Relaxed point defects in As7In8Te2Rb (P-4m2)

Each is one defect in a periodic cell, named by the atoms that it adds and removes. Nearby atoms may have rearranged, and its site needn't be the most stable one. Unless it was free, the lattice is the bulk crystal's, which may come from another functional.

Rb in place of one As atom (As34In40Rb6Te10, charge +1, atomic moments summing to 0.6 μB), relaxed in r2SCAN:
90
Lattice="-8.6919 -4.3459 0 -4.3459 8.6919 0 0 4.3459 -29.162" pbc="T T T"
In -2.178 4.34 -27.755
In -6.525 4.327 -27.688
In -10.88 4.363 -27.714
In -10.875 8.685 -27.692
In -6.503 8.678 -27.725
As -2.24 6.509 -26.261
As -6.453 10.867 -26.255
As -6.528 2.155 -26.183
As -10.89 6.514 -26.177
As -6.529 6.52 -26.204
In -8.784 2.135 -24.779
In -4.266 2.151 -24.793
In -8.701 6.531 -24.707
In -4.368 6.52 -24.701
In -4.356 10.868 -24.646
As -8.71 4.3 -23.278
As -4.352 4.304 -23.264
As -8.74 0.035 -23.175
As -8.687 8.728 -23.231
As -4.372 8.67 -23.158
In -6.54 3.805 -21.863
In -6.518 0.654 -21.828
In -10.826 4.488 -21.752
In -2.247 4.345 -21.697
In -6.57 8.551 -21.671
As -10.7 6.848 -20.471
As -6.753 6.166 -20.315
As -2.384 6.599 -20.268
As -2.223 2.122 -20.197
In -4.157 10.983 -19.102
In -4.661 6.638 -18.894
In -8.832 6.419 -18.665
Rb -6.204 2.477 -18.468
In -10.133 1.82 -17.883
In -2.641 1.895 -17.561
Te -4.464 8.879 -17.168
Te -8.384 -0.103 -16.999
Te -8.98 4.208 -16.801
Te -3.914 4.805 -16.819
Te -8.732 8.459 -16.713
Rb -6.479 6.513 -14.57
Rb -10.91 6.456 -14.464
Rb -6.526 2.149 -14.389
Rb -10.846 2.219 -14.168
Rb -2.117 2.208 -14.135
Te -8.662 0.014 -12.293
Te -4.352 -0.042 -12.329
Te -8.664 4.401 -12.316
Te -4.369 4.351 -12.304
Te -4.352 8.675 -12.292
In -6.49 0.004 -10.522
In -10.843 4.366 -10.541
In -6.525 4.353 -10.518
In -2.176 4.35 -10.537
In -6.546 8.671 -10.535
As -10.862 2.182 -9.059
As -2.18 2.169 -9.062
As -6.515 2.177 -9.041
As -10.864 6.523 -9.04
As -6.522 6.518 -9.03
In -8.702 -2.177 -7.548
In -8.694 2.167 -7.543
In -4.343 2.181 -7.539
In -8.695 6.517 -7.528
In -4.338 6.524 -7.542
As -8.697 -0.004 -6.053
As -4.347 0.004 -6.048
As -8.695 4.339 -6.047
As -4.344 4.352 -6.047
As -4.347 8.693 -6.049
In -6.522 0 -4.548
In -2.176 -0.002 -4.543
In -10.867 4.343 -4.543
In -6.522 4.345 -4.543
In -2.172 4.343 -4.54
As -6.521 -2.173 -3.053
As -10.861 2.171 -3.045
As -6.526 2.171 -3.047
As -2.172 2.169 -3.045
As -6.529 6.516 -3.046
In -4.35 2.163 -1.553
In -4.349 6.517 -1.558
In -8.69 -2.17 -1.547
In -8.692 2.171 -1.535
In -8.703 6.507 -1.544
As -4.368 -0.013 -0.051
As -13.029 4.347 -0.058
As -4.344 4.342 -0.068
As -8.695 -0.002 -0.032
As -8.697 4.34 -0.03

Rb in place of one As atom (As34In40Rb6Te10, charge +3, atomic moments summing to 0.6 μB), loosely relaxed in r2SCAN:
90
Lattice="-8.6919 -4.3459 0 -4.3459 8.6919 0 0 4.3459 -29.162" pbc="T T T"
In -6.524 4.348 -27.8
In -10.876 4.359 -27.766
In -2.178 4.353 -27.788
In -10.877 8.663 -27.798
In -6.518 8.696 -27.776
As -6.538 2.156 -26.295
As -6.499 6.512 -26.261
As -2.189 6.52 -26.255
As -6.523 10.877 -26.259
As -10.925 6.523 -26.219
In -4.379 2.182 -24.855
In -8.698 6.512 -24.855
In -8.69 2.12 -24.836
In -4.341 6.555 -24.773
In -4.406 10.828 -24.726
As -8.748 4.301 -23.326
As -4.306 4.325 -23.266
As -8.594 8.718 -23.312
As -8.811 0.014 -23.195
As -4.381 8.67 -23.163
In -10.838 8.299 -22.171
In -6.546 4.783 -22.109
In -10.848 4.31 -21.758
In -2.26 4.331 -21.597
In -6.54 8.719 -21.634
As -10.766 6.501 -20.299
As -2.365 6.546 -20.198
As -2.361 2.166 -20.097
As -6.791 6.481 -20.149
In -4.293 10.957 -19.021
Rb -6.198 2.421 -18.796
In -4.606 6.682 -18.804
In -8.871 6.394 -18.477
In -10.12 1.787 -17.795
In -2.674 1.893 -17.398
Te -4.463 8.883 -17.063
Te -8.318 -0.107 -17.033
Te -8.881 4.148 -16.768
Te -3.908 4.771 -16.813
Te -8.795 8.492 -16.652
Rb -6.486 6.532 -14.394
Rb -10.897 6.457 -14.283
Rb -6.5 2.174 -14.249
Rb -10.848 2.213 -14.047
Rb -2.107 2.206 -13.944
Te -8.645 0.038 -12.259
Te -4.344 -0.039 -12.298
Te -8.651 4.395 -12.287
Te -4.364 4.366 -12.271
Te -4.339 8.665 -12.248
In -6.477 0.012 -10.488
In -10.825 4.371 -10.505
In -6.517 4.357 -10.486
In -2.165 4.362 -10.506
In -6.537 8.671 -10.499
As -2.17 2.175 -9.051
As -10.853 2.189 -9.037
As -6.508 2.182 -9.021
As -10.858 6.53 -9.021
As -6.515 6.52 -9.008
In -8.697 -2.171 -7.542
In -8.686 2.171 -7.536
In -4.332 2.185 -7.538
In -8.691 6.521 -7.523
In -4.33 6.531 -7.535
As -8.689 0.001 -6.051
As -4.338 0.009 -6.051
As -4.336 4.356 -6.051
As -8.691 4.344 -6.046
As -4.344 8.7 -6.048
In -6.512 0.003 -4.572
In -2.17 0.001 -4.562
In -6.514 4.348 -4.572
In -10.863 4.352 -4.564
In -2.168 4.352 -4.564
As -6.52 -2.167 -3.065
As -10.866 2.178 -3.064
As -6.516 2.175 -3.069
As -2.173 2.177 -3.065
As -6.524 6.516 -3.067
In -8.694 -2.165 -1.596
In -8.689 2.173 -1.602
In -4.345 2.176 -1.594
In -8.696 6.511 -1.593
In -4.352 6.515 -1.599
As -8.708 0.009 -0.076
As -4.347 -0.004 -0.088
As -8.691 4.337 -0.075
As -4.348 4.348 -0.079
As -4.356 8.693 -0.093

Rb in place of one As atom (As34In40Rb6Te10, charge -1, atomic moments summing to 0.6 μB), relaxed in r2SCAN:
90
Lattice="-8.6919 -4.3459 0 -4.3459 8.6919 0 0 4.3459 -29.162" pbc="T T T"
In -10.89 4.329 -27.663
In -6.537 4.317 -27.655
In -2.21 4.295 -27.667
In -10.903 8.669 -27.673
In -6.544 8.651 -27.656
As -6.5 2.139 -26.165
As -10.913 6.504 -26.168
As -6.53 6.481 -26.15
As -2.19 6.481 -26.196
As -6.532 10.82 -26.162
In -8.693 2.057 -24.697
In -4.333 2.053 -24.612
In -4.333 6.481 -24.65
In -8.738 6.587 -24.65
In -4.374 10.804 -24.609
As -8.879 4.291 -23.276
As -8.711 -0.058 -23.16
As -4.337 4.282 -23.138
As -4.369 8.619 -23.115
As -8.795 8.664 -23.024
In -6.678 4.807 -22.065
In -2.129 4.382 -21.593
In -6.551 8.674 -21.591
In -10.925 4.256 -21.532
In -6.711 0.554 -21.402
As -10.614 6.631 -20.406
As -1.913 2.155 -20.102
As -6.458 6.459 -20.036
As -2.027 6.471 -19.99
Rb -5.117 3.008 -19.603
In -12.61 6.517 -18.802
In -8.236 1.967 -18.642
In -8.714 6.461 -18.584
In -4.197 6.449 -18.535
In -2.59 2.054 -17.448
Te -9.11 8.802 -17.084
Te -4.502 8.739 -16.952
Te -8.891 -0.273 -16.788
Te -8.887 4.363 -16.775
Te -4.376 4.456 -16.568
Rb -6.744 6.621 -14.836
Rb -6.643 2.214 -14.722
Rb -10.954 6.523 -14.663
Rb -2.217 6.581 -14.659
Rb -2.232 2.223 -14.087
Te -4.445 -0.024 -12.352
Te -8.754 4.369 -12.375
Te -4.404 8.651 -12.353
Te -8.744 0.075 -12.332
Te -4.452 4.414 -12.34
In -6.591 -0.011 -10.565
In -10.912 4.336 -10.606
In -6.61 4.329 -10.59
In -2.263 4.368 -10.594
In -6.596 8.643 -10.602
As -10.922 2.175 -9.07
As -6.578 2.164 -9.07
As -2.236 2.157 -9.119
As -10.929 6.497 -9.078
As -6.59 6.495 -9.068
In -8.767 -2.197 -7.587
In -8.748 2.153 -7.563
In -4.392 2.157 -7.584
In -8.758 6.502 -7.562
In -4.407 6.505 -7.571
As -8.741 -0.028 -6.068
As -4.396 -0.013 -6.065
As -8.741 4.326 -6.057
As -4.39 4.326 -6.07
As -4.401 8.677 -6.063
In -2.219 4.324 -4.552
In -6.567 -0.025 -4.549
In -2.223 -0.024 -4.545
In -10.915 4.325 -4.547
In -6.561 4.321 -4.549
As -6.558 -2.198 -3.041
As -10.902 2.147 -3.045
As -6.556 2.147 -3.042
As -2.211 2.152 -3.044
As -6.554 6.493 -3.042
In -8.731 -2.197 -1.524
In -8.728 2.14 -1.524
In -4.379 2.144 -1.522
In -8.725 6.48 -1.522
In -4.379 6.488 -1.524
As -8.715 -0.029 -0.015
As -4.377 -0.036 -0.028
As -8.72 4.306 -0.019
As -4.376 4.317 -0.02
As -4.384 8.666 -0.028

Rb in place of one As atom (As34In40Rb6Te10, charge -3, atomic moments summing to 0.6 μB), relaxed in r2SCAN:
90
Lattice="-8.6919 -4.3459 0 -4.3459 8.6919 0 0 4.3459 -29.162" pbc="T T T"
As -4.327 4.273 -29.129
As -8.652 4.414 -29.045
In -1.865 4.065 -27.988
In -6.358 8.655 -27.662
In -10.852 4.225 -27.582
In -6.462 4.382 -27.541
In -9.457 8.621 -26.731
As -2.181 6.275 -26.247
As -6.575 2.18 -26.057
As -10.964 6.417 -26.111
As -6.509 10.831 -26.121
As -6.552 6.536 -26.043
In -4.303 6.449 -24.658
In -8.794 2.126 -24.643
In -4.351 2.134 -24.595
In -8.795 6.404 -24.564
In -4.39 10.8 -24.577
As -8.726 -0.04 -23.059
As -4.382 8.608 -23.058
As -8.743 4.245 -23.023
As -4.358 4.307 -23.048
As -8.733 8.623 -23.04
In -6.557 -0.048 -21.553
In -6.543 4.275 -21.563
In -2.194 4.3 -21.553
In -6.559 8.613 -21.555
In -10.926 4.298 -21.541
As -6.571 2.117 -20.009
As -2.22 2.113 -20.032
As -6.579 6.446 -20.017
As -10.935 6.471 -20.013
As -2.23 6.466 -20.011
In -8.75 2.131 -18.519
In -4.391 2.117 -18.531
In -4.409 6.449 -18.521
In -8.757 6.463 -18.531
In -4.412 10.811 -18.517
Te -8.745 -0.047 -16.731
Te -8.751 4.301 -16.729
Te -4.399 4.282 -16.729
Te -8.741 8.637 -16.743
Te -4.406 8.63 -16.737
Rb -6.574 2.13 -14.584
Rb -2.218 2.13 -14.579
Rb -10.922 6.483 -14.579
Rb -6.571 6.477 -14.59
Rb -2.223 6.483 -14.576
Te -8.724 -0.017 -12.412
Te -4.382 -0.017 -12.424
Te -8.728 4.326 -12.425
Te -4.384 4.316 -12.435
Te -4.397 8.666 -12.417
In -6.546 0.002 -10.627
In -10.906 4.337 -10.641
In -2.217 4.344 -10.641
In -6.55 4.35 -10.644
In -6.566 8.69 -10.626
As -10.912 2.168 -9.147
As -6.537 2.187 -9.149
As -2.2 2.178 -9.146
As -10.893 6.511 -9.15
As -6.553 6.516 -9.137
In -8.711 -2.124 -7.608
In -8.723 2.156 -7.628
In -4.362 2.216 -7.616
In -8.732 6.484 -7.605
In -4.386 6.547 -7.598
As -4.353 0.009 -6.184
As -8.758 0.025 -6.098
As -8.738 4.313 -6.103
As -4.361 4.381 -6.102
As -4.35 8.729 -6.124
In -6.501 0.037 -4.632
In -2.197 0.015 -4.613
In -6.543 4.346 -4.561
In -10.894 4.298 -4.518
In -2.249 4.392 -4.44
As -6.473 -2.153 -3.128
As -2.325 2.101 -3.051
As -6.544 2.178 -3.066
As -6.437 6.544 -3.124
As -11.081 2.233 -2.872
In -8.773 -0.845 -2.441
In -8.611 6.578 -1.665
In -4.427 2.098 -1.48
In -8.751 2.199 -1.528
In -4.603 6.783 -1.159
As -4.253 4.318 -0.05
As -8.517 4.412 -0.12
Rb -7.504 -3.24 -0.019

Rb in place of one In atom (As35In39Rb6Te10, charge -2), relaxed in r2SCAN:
90
Lattice="-8.6919 -4.3459 0 -4.3459 8.6919 0 0 4.3459 -29.162" pbc="T T T"
In -6.513 4.335 -27.673
In -10.853 4.354 -27.662
In -2.178 4.353 -27.672
In -10.876 8.676 -27.665
In -6.518 8.689 -27.667
As -6.544 2.16 -26.191
As -10.865 6.516 -26.165
As -6.512 6.508 -26.195
As -2.151 6.526 -26.186
As -6.529 10.873 -26.197
In -4.368 2.146 -24.678
In -4.329 6.541 -24.672
In -4.368 10.896 -24.65
In -8.692 2.173 -24.612
In -8.672 6.486 -24.645
As -4.35 4.341 -23.258
As -8.648 8.669 -23.189
As -4.394 8.715 -23.193
As -8.651 -0.001 -23.136
As -8.732 4.344 -23.133
In -6.486 4.314 -21.684
In -2.209 4.365 -21.695
In -6.428 0.013 -21.606
In -10.958 4.335 -21.613
In -6.52 8.692 -21.58
As -2.329 6.493 -20.256
As -6.385 2.193 -20.229
As -2.011 2.219 -20.144
As -10.864 6.518 -20.074
As -6.686 6.47 -20.146
In -4.24 2.216 -18.761
In -4.458 6.473 -18.765
In -8.755 6.468 -18.439
In -4.279 10.913 -18.442
Rb -8.724 2.169 -18.15
Te -4.334 4.348 -16.925
Te -4.289 8.556 -16.927
Te -8.725 8.822 -16.923
Te -8.679 -0.489 -16.221
Te -8.68 4.828 -16.22
Rb -6.522 2.195 -14.751
Rb -2.161 6.493 -14.738
Rb -2.328 1.99 -14.611
Rb -6.352 6.7 -14.611
Rb -10.863 6.514 -14.236
Te -8.712 0.022 -12.298
Te -4.357 0.017 -12.276
Te -8.664 4.324 -12.296
Te -4.345 4.341 -12.34
Te -4.332 8.672 -12.272
In -6.554 0.019 -10.553
In -10.825 4.328 -10.552
In -6.503 4.341 -10.573
In -2.186 4.353 -10.576
In -6.519 8.692 -10.55
As -2.175 2.181 -9.054
As -10.865 6.519 -9.061
As -6.516 6.513 -9.054
As -10.873 2.163 -9.04
As -6.512 2.183 -9.04
In -8.69 -2.173 -7.563
In -8.693 2.173 -7.556
In -4.34 2.171 -7.551
In -8.694 6.52 -7.564
In -4.352 6.522 -7.549
As -8.687 -0.001 -6.052
As -8.696 4.348 -6.054
As -4.343 -0.004 -6.05
As -4.343 4.346 -6.048
As -4.348 8.697 -6.049
In -6.516 0.001 -4.541
In -2.173 -0.001 -4.538
In -10.865 4.348 -4.541
In -6.521 4.346 -4.547
In -2.168 4.347 -4.542
As -6.518 -2.172 -3.041
As -10.865 2.173 -3.042
As -6.519 2.177 -3.045
As -2.173 2.174 -3.042
As -6.52 6.515 -3.043
In -8.692 -2.173 -1.523
In -8.69 2.177 -1.525
In -4.347 2.178 -1.526
In -8.691 6.515 -1.523
In -4.348 6.513 -1.525
As -8.688 0.003 -0.036
As -4.346 0.001 -0.041
As -8.696 4.346 -0.026
As -4.339 4.345 -0.026
As -4.351 8.687 -0.037

Rb in place of one In atom (As35In39Rb6Te10, charge -1, atomic moments summing to 0.6 μB), relaxed in r2SCAN:
90
Lattice="-8.6919 -4.3459 0 -4.3459 8.6919 0 0 4.3459 -29.162" pbc="T T T"
In -6.514 4.336 -27.685
In -10.854 4.354 -27.674
In -2.178 4.355 -27.684
In -10.875 8.676 -27.677
In -6.518 8.689 -27.681
As -6.541 2.16 -26.194
As -10.865 6.517 -26.167
As -6.514 6.509 -26.199
As -2.153 6.527 -26.189
As -6.525 10.873 -26.202
In -4.362 2.146 -24.699
In -8.672 6.487 -24.664
In -4.333 6.543 -24.691
In -4.367 10.897 -24.667
In -8.691 2.171 -24.635
As -4.35 4.341 -23.267
As -8.65 8.668 -23.196
As -4.392 8.718 -23.199
As -8.656 0.002 -23.143
As -8.726 4.341 -23.144
In -6.483 4.31 -21.708
In -2.213 4.368 -21.716
In -6.435 0.019 -21.636
In -10.95 4.333 -21.646
In -6.52 8.693 -21.606
As -2.339 6.496 -20.269
As -6.383 2.192 -20.239
As -2.027 2.218 -20.153
As -6.669 6.471 -20.159
As -10.863 6.518 -20.099
In -4.25 2.222 -18.757
In -4.452 6.468 -18.758
In -8.75 6.484 -18.48
In -4.284 10.897 -18.481
Rb -8.73 2.168 -18.172
Te -4.336 4.348 -16.906
Te -4.327 8.558 -16.925
Te -8.695 8.822 -16.922
Te -8.663 -0.501 -16.267
Te -8.696 4.842 -16.267
Rb -6.521 2.191 -14.653
Rb -2.16 6.498 -14.642
Rb -2.299 2.016 -14.506
Rb -6.383 6.671 -14.504
Rb -10.861 6.514 -14.182
Te -8.713 0.023 -12.3
Te -4.356 0.019 -12.28
Te -8.663 4.316 -12.296
Te -4.345 4.336 -12.34
Te -4.33 8.674 -12.276
In -6.502 4.339 -10.561
In -2.186 4.35 -10.563
In -6.55 0.018 -10.544
In -10.827 4.327 -10.541
In -6.518 8.691 -10.541
As -2.175 2.18 -9.05
As -10.864 6.519 -9.058
As -6.516 6.512 -9.051
As -10.872 2.163 -9.037
As -6.511 2.18 -9.037
In -8.689 -2.173 -7.556
In -8.695 6.519 -7.556
In -8.692 2.173 -7.548
In -4.34 2.171 -7.542
In -4.352 6.522 -7.542
As -8.687 -0.001 -6.049
As -4.343 -0.005 -6.046
As -8.696 4.348 -6.049
As -4.344 4.347 -6.043
As -4.347 8.697 -6.045
In -6.516 0.001 -4.539
In -2.172 0 -4.537
In -10.865 4.348 -4.538
In -6.522 4.347 -4.544
In -2.168 4.348 -4.54
As -6.518 -2.171 -3.038
As -10.864 2.174 -3.04
As -6.519 2.177 -3.042
As -2.172 2.174 -3.04
As -6.519 6.515 -3.041
In -8.692 -2.173 -1.527
In -8.69 2.177 -1.529
In -4.346 2.178 -1.53
In -8.691 6.516 -1.528
In -4.347 6.514 -1.53
As -8.689 0.004 -0.036
As -4.346 0.001 -0.04
As -8.696 4.346 -0.026
As -4.339 4.345 -0.027
As -4.35 8.687 -0.037

In in place of one Te atom (As35In41Rb5Te9, charge +1), relaxed in r2SCAN:
90
Lattice="-8.6919 -4.3459 0 -4.3459 8.6919 0 0 4.3459 -29.162" pbc="T T T"
In -10.878 4.341 -27.667
In -6.531 4.348 -27.658
In -2.187 4.342 -27.666
In -10.874 8.697 -27.664
In -6.528 8.696 -27.658
As -10.885 6.518 -26.158
As -6.535 2.176 -26.138
As -6.534 6.523 -26.139
As -2.183 6.512 -26.146
As -6.552 10.869 -26.136
In -4.367 10.88 -24.659
In -8.709 2.179 -24.633
In -4.376 2.168 -24.614
In -8.718 6.532 -24.65
In -4.353 6.499 -24.643
As -4.368 8.694 -23.163
As -8.704 0 -23.114
As -4.372 4.341 -23.087
As -8.71 4.365 -23.129
As -8.775 8.682 -23.091
In -10.9 4.415 -21.662
In -6.548 8.643 -21.69
In -6.561 4.341 -21.598
In -2.18 4.34 -21.614
In -6.588 0.002 -21.532
As -2.135 6.587 -20.163
As -2.143 2.098 -20.146
As -6.556 6.522 -20.082
As -6.599 2.204 -20.019
As -10.929 6.499 -20.009
In -4.329 2.08 -18.683
In -4.312 6.553 -18.702
In -8.717 6.572 -18.559
In -4.397 10.643 -18.452
In -8.75 2.357 -18.445
In -0.956 4.321 -17.352
Te -3.879 4.322 -16.901
Te -8.895 8.742 -16.77
Te -8.496 4.493 -16.697
Te -4.346 8.497 -16.712
Rb -6.485 2.241 -14.469
Rb -10.872 6.467 -14.533
Rb -6.502 6.549 -14.454
Rb -2.206 2.008 -14.424
Rb -10.835 2.29 -14.381
Te -8.697 -0.011 -12.457
Te -4.361 -0.025 -12.359
Te -4.342 4.348 -12.386
Te -8.684 4.373 -12.343
Te -4.341 8.697 -12.323
In -6.543 -0.005 -10.613
In -2.164 4.347 -10.623
In -10.851 4.356 -10.559
In -6.506 4.352 -10.583
In -6.534 8.687 -10.571
As -10.858 2.161 -9.098
As -6.527 2.165 -9.106
As -2.176 2.185 -9.101
As -10.877 6.535 -9.082
As -6.517 6.517 -9.077
In -8.704 -2.172 -7.567
In -8.691 2.17 -7.573
In -4.352 2.174 -7.583
In -8.697 6.525 -7.57
In -4.338 6.515 -7.571
As -8.695 0.001 -6.063
As -4.345 0.006 -6.069
As -8.698 4.346 -6.072
As -4.351 4.343 -6.069
As -4.346 8.69 -6.068
In -6.525 4.348 -4.552
In -6.519 0.002 -4.549
In -2.173 -0.001 -4.548
In -10.866 4.347 -4.548
In -2.178 4.344 -4.549
As -6.522 -2.172 -3.039
As -10.87 2.172 -3.04
As -6.526 2.175 -3.04
As -2.178 2.172 -3.037
As -6.524 6.519 -3.039
In -8.697 -2.175 -1.524
In -8.698 2.172 -1.524
In -4.354 2.173 -1.527
In -8.697 6.519 -1.523
In -4.349 6.518 -1.527
As -8.701 -0.001 -0.01
As -4.36 0.001 -0.011
As -0.01 -0.003 -0.009
As -8.699 4.346 -0.009
As -4.359 4.346 -0.012

In in place of one Te atom (As35In41Rb5Te9, charge -1), relaxed in r2SCAN:
90
Lattice="-8.6919 -4.3459 0 -4.3459 8.6919 0 0 4.3459 -29.162" pbc="T T T"
In -10.877 4.342 -27.653
In -2.186 4.344 -27.653
In -10.873 8.695 -27.651
In -6.531 4.342 -27.649
In -6.527 8.697 -27.649
As -10.884 6.517 -26.159
As -6.528 6.52 -26.156
As -2.172 6.515 -26.152
As -6.528 2.171 -26.143
As -6.536 10.87 -26.145
In -8.699 2.167 -24.607
In -4.359 2.169 -24.606
In -8.709 6.516 -24.641
In -4.348 6.511 -24.635
In -4.36 10.882 -24.622
As -4.357 8.691 -23.158
As -8.695 0.001 -23.1
As -4.359 4.35 -23.118
As -8.704 4.357 -23.136
As -8.728 8.673 -23.126
In -6.543 4.34 -21.597
In -2.194 4.345 -21.578
In -10.889 4.378 -21.618
In -6.529 8.656 -21.64
In -6.526 0.003 -21.544
As -2.122 2.115 -20.152
As -6.565 2.203 -20.061
As -10.938 6.507 -20.061
As -6.511 6.511 -20.08
As -2.095 6.56 -20.135
In -4.308 2.148 -18.698
In -4.261 6.549 -18.653
In -8.73 6.518 -18.614
In -8.702 1.968 -18.407
In -4.405 11.056 -18.419
Te -3.83 4.319 -16.898
Te -8.571 4.409 -16.825
Te -4.42 8.623 -16.834
Te -8.957 8.727 -16.848
In -9.228 -0.009 -16.46
Rb -10.95 6.467 -14.708
Rb -6.508 6.515 -14.728
Rb -6.561 2.24 -14.643
Rb -2.279 1.948 -14.492
Rb -10.928 2.38 -14.481
Te -8.708 0.001 -12.403
Te -4.363 4.348 -12.378
Te -4.407 -0.052 -12.347
Te -8.7 4.383 -12.345
Te -4.382 8.704 -12.309
In -6.589 -0.007 -10.597
In -2.17 4.348 -10.63
In -10.871 4.36 -10.58
In -6.52 4.35 -10.601
In -6.581 8.682 -10.587
As -10.868 2.167 -9.096
As -6.53 2.175 -9.092
As -2.194 2.18 -9.098
As -10.881 6.524 -9.066
As -6.529 6.514 -9.075
In -8.716 -2.18 -7.578
In -8.698 2.174 -7.581
In -4.359 2.179 -7.582
In -8.702 6.518 -7.568
In -4.347 6.52 -7.581
As -8.703 -0.002 -6.07
As -4.351 0.005 -6.067
As -8.703 4.343 -6.062
As -4.354 4.349 -6.066
As -4.356 8.689 -6.063
In -6.527 0 -4.555
In -2.182 0 -4.547
In -10.874 4.347 -4.547
In -6.527 4.347 -4.549
In -2.18 4.348 -4.549
As -6.526 -2.17 -3.041
As -10.871 2.173 -3.038
As -6.527 2.172 -3.043
As -2.181 2.174 -3.039
As -6.527 6.519 -3.039
In -8.7 -2.174 -1.52
In -8.697 2.174 -1.518
In -4.356 2.171 -1.521
In -8.699 6.519 -1.519
In -4.352 6.519 -1.518
As -8.702 -0.001 -0.014
As -4.358 -0.001 -0.014
As -0.01 0 -0.013
As -8.7 4.347 -0.012
As -4.357 4.344 -0.016

In in place of one As atom (As34In41Rb5Te10, charge -2), relaxed in r2SCAN:
90
Lattice="-8.6919 -4.3459 0 -4.3459 8.6919 0 0 4.3459 -29.162" pbc="T T T"
In -10.858 4.357 -27.651
In -6.526 8.682 -27.652
In -6.509 4.334 -27.644
In -2.173 4.346 -27.638
In -10.873 8.704 -27.641
As -10.884 6.53 -26.16
As -6.502 6.508 -26.163
As -2.157 6.531 -26.164
As -6.538 10.853 -26.165
As -6.521 2.174 -26.132
In -8.699 2.165 -24.585
In -4.344 2.18 -24.586
In -8.692 6.52 -24.647
In -4.325 6.526 -24.618
In -4.372 10.858 -24.618
As -8.7 -0.032 -23.123
As -8.717 4.371 -23.144
As -4.34 4.376 -23.125
As -8.67 8.668 -23.142
As -4.347 8.692 -23.104
In -6.497 0.002 -21.577
In -10.864 4.271 -21.558
In -6.543 4.34 -21.581
In -2.174 4.344 -21.564
In -6.523 8.764 -21.555
As -10.808 6.469 -20.114
As -6.575 6.563 -20.115
In -6.517 2.172 -19.964
As -2.088 2.209 -20.012
As -2.259 6.479 -20.013
In -4.453 6.492 -18.566
In -4.238 10.884 -18.565
In -8.765 2.174 -18.463
In -4.272 2.168 -18.458
In -8.69 6.515 -18.532
Te -4.347 8.689 -16.802
Te -8.75 -0.074 -16.672
Te -8.777 4.407 -16.666
Te -4.288 4.416 -16.667
Te -8.608 8.625 -16.666
Rb -6.521 2.171 -14.783
Rb -2.182 2.145 -14.66
Rb -10.855 2.195 -14.66
Rb -10.895 6.54 -14.645
Rb -6.492 6.493 -14.643
Te -8.693 0.011 -12.363
Te -4.352 0.001 -12.365
Te -8.687 4.342 -12.365
Te -4.346 4.331 -12.362
Te -4.345 8.691 -12.356
In -6.522 0.003 -10.612
In -10.857 4.345 -10.612
In -6.517 4.341 -10.612
In -2.174 4.345 -10.614
In -6.528 8.692 -10.614
As -10.864 2.172 -9.093
As -6.518 2.172 -9.089
As -2.172 2.173 -9.094
As -10.865 6.519 -9.094
As -6.518 6.518 -9.096
In -8.691 -2.175 -7.586
In -8.691 2.173 -7.584
In -4.344 2.172 -7.585
In -8.69 6.517 -7.588
In -4.345 6.521 -7.587
As -8.692 -0.001 -6.073
As -4.344 -0.002 -6.074
As -8.692 4.346 -6.072
As -4.345 4.348 -6.076
As -4.345 8.692 -6.071
In -6.517 0 -4.553
In -2.172 0 -4.551
In -10.864 4.348 -4.551
In -6.516 4.346 -4.554
In -2.174 4.346 -4.554
As -6.519 -2.172 -3.045
As -10.866 2.172 -3.049
As -6.518 2.174 -3.049
As -2.175 2.174 -3.048
As -6.516 6.518 -3.048
In -8.696 -2.17 -1.518
In -8.692 2.173 -1.522
In -4.347 2.172 -1.516
In -8.689 6.515 -1.518
In -4.345 6.521 -1.515
As -8.683 0.004 -0.022
As -4.34 -0.005 -0.022
As -0.004 0.005 -0.02
As -8.701 4.342 -0.021
As -4.346 4.346 -0.02
